Relaxed point defects in K2ZnSnTe4 (I-42m)

Each is one defect in a periodic cell, named by the atoms that it adds and removes. Nearby atoms may have rearranged, and its site needn't be the most stable one. Unless it was free, the lattice is the bulk crystal's, which may come from another functional.

Zn in place of one Sn atom (K12Sn5Te24Zn7, charge -1, atomic moments summing to 0.6 μB), loosely relaxed in r2SCAN:
48
Lattice="8.6855 -8.6855 0 8.6855 8.6855 0 4.3428 4.3428 10.7338" pbc="T T T"
K 8.709 -4.429 0.004
K 13.095 -0.012 0.01
Sn 13.004 4.311 0.017
K 8.685 4.432 0.005
Zn 8.707 0.024 0.059
Te 7.208 -1.491 1.742
Te 16.034 -1.326 1.746
Te 11.569 -2.891 1.816
Te 1.343 1.331 1.799
Te 10.17 1.486 1.846
Te 5.817 2.898 1.815
Te 11.567 5.818 1.842
Te 14.496 2.871 1.852
K 8.656 -4.438 3.584
K 4.301 -0.026 3.579
Sn 8.664 -0.029 3.614
K 13.119 0.01 3.592
Zn 4.373 4.367 3.564
Zn 13.051 4.365 3.592
K 8.696 4.465 3.584
Zn 17.286 -0.06 3.744
Te 2.868 2.847 5.227
Te 14.507 -2.857 5.348
Te 11.552 2.867 5.284
Te 10.155 -1.478 5.447
Te 7.221 1.475 5.442
Te 15.894 1.468 5.367
Te 14.503 5.808 5.391
Te 10.16 7.241 5.362
Zn 8.729 8.73 7.035
K 13.082 0.077 7.137
K 17.31 4.248 7.133
Sn 4.315 4.305 7.094
K 8.778 4.427 7.131
K 12.943 8.62 7.135
Zn 8.708 0.022 7.187
Sn 13.002 4.313 7.188
Te 7.21 7.205 8.819
Te 11.542 -2.881 8.911
Te 5.824 2.86 8.916
Te 15.892 7.204 8.866
Te 10.158 10.155 8.9
Te 10.164 1.478 8.969
Te 14.479 2.884 9.07
Te 11.58 5.805 9.064
Zn 4.386 4.378 10.64
K 8.622 4.361 10.732
Sn 8.664 8.66 10.676

Sn in place of one Te atom (K12Sn7Te23Zn6, charge -2), loosely relaxed in r2SCAN:
48
Lattice="8.6855 -8.6855 0 8.6855 8.6855 0 4.3428 4.3428 10.7338" pbc="T T T"
Zn 8.797 0.115 0.048
K 13.275 0.079 0.001
Sn 13.05 4.272 0.051
Zn 8.948 8.421 0.072
Te 11.66 -2.746 1.711
Te 7.22 -1.39 1.682
Te 5.871 2.894 1.739
Te 7.269 7.113 1.718
Sn 10.117 -6.833 1.775
Te 11.574 5.816 1.849
Te 10.25 1.516 1.88
Te 14.507 2.898 1.992
Zn 12.995 -4.358 3.524
K 4.422 -0.134 3.536
Sn 17.385 0.129 3.499
K 8.537 -4.154 3.566
K 13.122 -0.123 3.625
Sn 8.652 0.039 3.63
K 8.569 4.408 3.607
Zn 12.99 4.375 3.636
Te 11.271 -6.095 4.471
Te 11.5 2.856 5.321
Te 14.311 -3.042 5.427
Te 14.472 5.822 5.438
Te 10.085 7.188 5.372
Te 10.142 -1.472 5.454
Te 15.751 1.424 5.479
Te 7.153 1.472 5.5
Zn 17.378 0.029 7.088
K 17.435 4.228 7.073
K 8.613 4.408 7.14
K 12.928 8.661 7.101
Sn 12.599 -4.606 7.18
K 13.028 -0.151 7.202
Zn 8.68 0.011 7.195
Sn 12.978 4.29 7.21
Te 10.238 10.192 8.822
Te 5.87 2.749 8.888
Te 15.953 7.136 8.875
Te 7.257 7.24 8.863
Te 10.167 1.453 8.951
Te 14.56 2.943 9.06
Te 11.568 5.821 9.057
Te 11.934 -2.815 9.413
K 13.061 0.245 10.725
K 8.608 4.334 10.688
Sn 8.751 8.732 10.66
K 13.138 8.717 10.717

Sn in place of one Te atom (K12Sn7Te23Zn6, charge -1, atomic moments summing to 0.5 μB), relaxed in r2SCAN:
48
Lattice="8.6855 -8.6855 0 8.6855 8.6855 0 4.3428 4.3428 10.7338" pbc="T T T"
Zn 8.776 0.091 0.043
K 13.114 0.069 0.01
K 8.765 4.427 0.014
Sn 13.03 4.323 0.052
Te 11.597 -2.812 1.718
Te 7.257 -1.439 1.703
Te 5.876 2.907 1.725
Te 7.208 7.193 1.74
Te 10.201 1.512 1.88
Sn 1.731 1.722 1.921
Te 14.515 2.898 1.928
Te 11.596 5.821 1.911
Zn 4.352 4.351 3.505
Sn 8.765 8.756 3.534
K 8.528 -4.185 3.595
K 4.507 -0.164 3.598
K 13.099 -0.11 3.609
Sn 8.685 -0.012 3.628
K 8.584 4.407 3.611
Zn 13.052 4.364 3.65
Te 2.621 2.621 4.515
Te 11.544 2.852 5.316
Te 15.841 1.438 5.408
Te 5.679 5.679 5.4
Te 10.125 7.15 5.419
Te 10.158 -1.478 5.466
Te 7.213 1.465 5.458
Te 14.504 5.81 5.475
Sn 12.709 -4.647 7.103
K 17.43 4.264 7.13
Zn 8.708 8.708 7.094
K 12.955 8.725 7.138
K 13.058 -0.068 7.155
Zn 8.706 0.018 7.208
Sn 12.981 4.291 7.223
K 8.609 4.371 7.156
Te 7.229 7.229 8.82
Te 15.911 7.21 8.897
Te 10.209 10.2 8.852
Te 10.176 1.475 8.972
Te 11.615 -2.794 9.095
Te 5.882 2.923 9.082
Te 14.528 2.907 9.062
Te 11.59 5.837 9.06
Sn 8.711 8.703 10.646
Zn 12.809 12.808 10.565
K 13.056 0.054 10.709
K 8.73 4.347 10.71

Sn in place of one K atom (K11Sn7Te24Zn6, charge +1), relaxed in r2SCAN:
48
Lattice="8.6855 -8.6855 0 8.6855 8.6855 0 4.3428 4.3428 10.7338" pbc="T T T"
Sn 8.288 -3.616 0.002
Zn 8.712 0.167 0.004
Sn 12.96 4.306 0.023
Te 7.182 -1.398 1.687
Te 7.233 7.2 1.659
Te 10.147 -7.185 1.771
Te 11.502 -2.882 1.779
Te 10.23 1.476 1.796
Te 5.778 2.874 1.813
Te 14.614 2.961 1.783
Te 11.582 5.812 1.874
K 8.742 -4.416 3.545
Sn 8.694 8.641 3.546
Zn 13.006 -4.353 3.556
Sn 8.804 -0.052 3.615
K 4.316 0.022 3.592
K 13.141 -0.046 3.561
K 8.65 4.348 3.555
Zn 13.115 4.366 3.588
Te 11.581 2.815 5.202
Te 2.865 2.836 5.267
Te 5.82 5.775 5.313
Te 10.247 -1.544 5.435
Te 7.286 1.386 5.431
Te 15.924 1.433 5.393
Te 10.186 7.179 5.378
Te 14.552 5.757 5.453
Zn 8.734 -0.131 7.122
Sn 12.956 4.249 7.146
K 17.44 4.247 7.146
Sn 4.326 4.309 7.135
K 8.704 4.345 7.112
Zn 8.732 8.665 7.128
K 13.1 -0.078 7.178
K 12.995 8.678 7.153
Te 7.209 7.175 8.785
Te 15.915 7.17 8.848
Te 10.145 10.139 8.938
Te 11.591 -2.857 8.97
Te 10.206 1.488 9.012
Te 5.832 2.866 8.97
Te 11.545 5.803 8.971
Te 14.402 2.8 9.102
Zn 13.072 -4.293 10.724
Sn 17.295 -0.058 10.685
K 17.433 4.341 10.731
K 8.563 4.421 10.719
K 13.02 8.711 10.722

Sn in place of one Zn atom (K12Sn7Te24Zn5, charge +2), relaxed in r2SCAN:
48
Lattice="8.6855 -8.6855 0 8.6855 8.6855 0 4.3428 4.3428 10.7338" pbc="T T T"
K 4.459 0.023 0.005
Zn 8.719 0.033 0.003
Sn 4.321 4.313 0.02
Te 7.22 -1.471 1.693
Te 7.185 7.178 1.699
Te 10.154 1.467 1.822
Te 14.513 2.862 1.8
Te 11.541 5.819 1.79
Te 11.56 -2.867 1.85
Te 1.504 1.495 1.901
Te 5.82 2.87 1.858
Zn 4.367 4.368 3.541
K 8.604 -4.236 3.587
K 4.446 -0.085 3.591
Sn 8.655 -0.037 3.597
K 12.973 0.039 3.589
K 8.722 4.279 3.595
Zn 13.057 4.372 3.565
Sn 8.639 8.624 3.714
Te 2.831 2.826 5.203
Te 11.561 2.873 5.236
Te 5.839 5.839 5.337
Te 10.165 -1.475 5.446
Te 7.216 1.478 5.441
Te 14.499 5.814 5.354
Te 15.884 1.472 5.463
Te 10.165 7.197 5.478
Sn 4.315 4.293 6.996
K 13.024 0.087 7.144
K 8.772 4.34 7.147
Sn 13 4.313 7.134
K 17.319 4.3 7.136
K 12.994 8.626 7.142
Zn 8.73 0.044 7.161
Zn 17.387 0.02 7.207
Te 15.905 7.212 8.82
Te 11.537 -2.857 8.896
Te 5.838 2.844 8.92
Te 7.196 7.194 8.887
Te 10.168 1.49 8.96
Te 14.497 2.881 8.975
Te 11.565 5.809 8.974
Te 10.177 10.172 8.984
Sn 13.069 -4.296 10.727
K 13.054 0.118 10.733
K 17.221 4.365 10.728
K 13.056 8.53 10.733
Sn 17.346 8.652 10.712

One K vacancy (K31Sn16Te64Zn16, charge -1), relaxed in r2SCAN:
127
Lattice="0 17.3711 0 -17.3711 0 0 -8.6855 8.6855 14.3118" pbc="T T T"
K -13.006 8.698 0.001
Zn -8.688 8.697 0
Te -15.875 1.431 1.706
Te -7.22 1.457 1.744
Te -10.154 7.231 1.747
Te -1.493 7.261 1.703
Te -7.216 10.168 1.75
Te -10.153 15.889 1.74
Te -1.464 15.871 1.747
Te -2.935 2.823 1.818
Te -11.535 2.883 1.83
Te -5.837 5.809 1.829
Te -14.437 5.868 1.824
Te -15.897 10.192 1.75
Te -11.539 11.564 1.832
Te -2.874 11.558 1.839
Te -14.48 14.496 1.839
Te -5.817 14.49 1.841
K -17.374 4.342 3.079
Zn -4.37 4.305 3.549
Sn -17.4 8.712 3.55
K -8.675 4.337 3.577
Zn -13.003 4.385 3.552
K -13.023 8.71 3.58
Sn -8.68 8.7 3.59
K -4.352 8.686 3.572
K -17.359 13.021 3.578
Zn -13.01 13.03 3.583
K -8.68 13.026 3.625
Zn -4.339 13.022 3.586
Sn -17.333 17.357 3.555
K -13.036 17.383 3.574
Sn -8.684 17.365 3.583
K -4.362 17.369 3.575
Te -20.244 5.798 5.264
Te -11.541 5.83 5.331
Te -14.491 11.555 5.319
Te -5.816 11.561 5.332
Te -20.248 14.502 5.328
Te -11.546 14.495 5.337
Te -5.835 20.236 5.33
Te -14.493 20.257 5.269
Te -15.911 7.231 5.366
Te -7.209 7.224 5.425
Te -18.85 10.175 5.413
Te -10.142 10.167 5.438
Te -15.892 15.891 5.427
Te -7.216 15.89 5.422
Te -18.834 18.839 5.365
Te -10.157 18.831 5.423
K -17.374 4.354 6.997
Sn -13.028 4.338 7.133
Sn -4.33 4.356 7.129
Zn -17.36 8.694 7.128
K -17.381 13.033 7.149
K -21.705 17.362 7.149
Zn -17.387 17.387 7.13
K -8.698 4.348 7.153
K -21.708 8.686 7.152
K -13.025 8.676 7.154
Zn -8.674 8.686 7.183
Sn -21.715 13.04 7.171
Sn -13.018 13.024 7.168
K -13.022 17.365 7.151
Zn -8.685 17.362 7.171
K -8.688 13.037 7.306
Te -18.83 7.212 8.872
Te -10.174 7.202 8.89
Te -7.229 10.148 8.945
Te -15.895 10.155 8.888
Te -18.843 15.908 8.887
Te -10.142 15.908 8.933
Te -15.914 18.854 8.883
Te -7.198 18.854 8.883
Te -14.507 5.807 8.968
Te -5.8 5.822 8.976
Te -20.221 11.549 8.974
Te -11.558 11.576 9.027
Te -14.513 14.506 8.973
Te -5.799 14.481 9.038
Te -11.562 20.242 8.982
Te -20.231 20.252 8.969
K -21.716 8.682 10.722
Sn -17.361 8.679 10.72
K -13.036 8.699 10.731
K -17.364 13.026 10.728
Zn -13.051 13.057 10.748
K -21.713 17.382 10.731
Sn -17.371 17.383 10.725
K -13.041 17.389 10.721
Sn -8.642 17.393 10.745
Zn -21.705 21.716 10.714
K -17.363 21.705 10.675
Zn -13.037 21.718 10.716
K -8.673 21.712 10.722
Sn -8.724 8.675 10.755
Zn -21.678 12.992 10.755
K -8.683 13.03 11.225
Te -23.121 11.512 12.48
Te -14.526 11.562 12.473
Te -20.219 14.5 12.481
Te -11.623 14.548 12.477
Te -14.505 20.242 12.466
Te -23.172 20.251 12.462
Te -20.236 23.185 12.47
Te -11.571 23.18 12.467
Te -18.831 10.146 12.561
Te -10.19 10.12 12.601
Te -15.902 15.917 12.568
Te -24.549 15.952 12.593
Te -18.839 18.86 12.564
Te -10.14 18.878 12.551
Te -24.591 24.565 12.558
Te -15.895 24.572 12.561
Sn -21.708 13.036 14.308
K -17.383 13.037 14.307
Sn -13.031 13.033 14.304
Zn -26.045 17.395 14.305
K -13.031 17.383 14.3
Sn -21.702 21.717 14.305
K -17.373 21.726 14.309
Sn -13.03 21.712 14.308
K -8.689 21.724 14.303
K -21.691 26.043 14.306
Zn -17.366 26.047 14.305
K -13.034 26.031 14.308
Zn -8.69 26.048 14.307
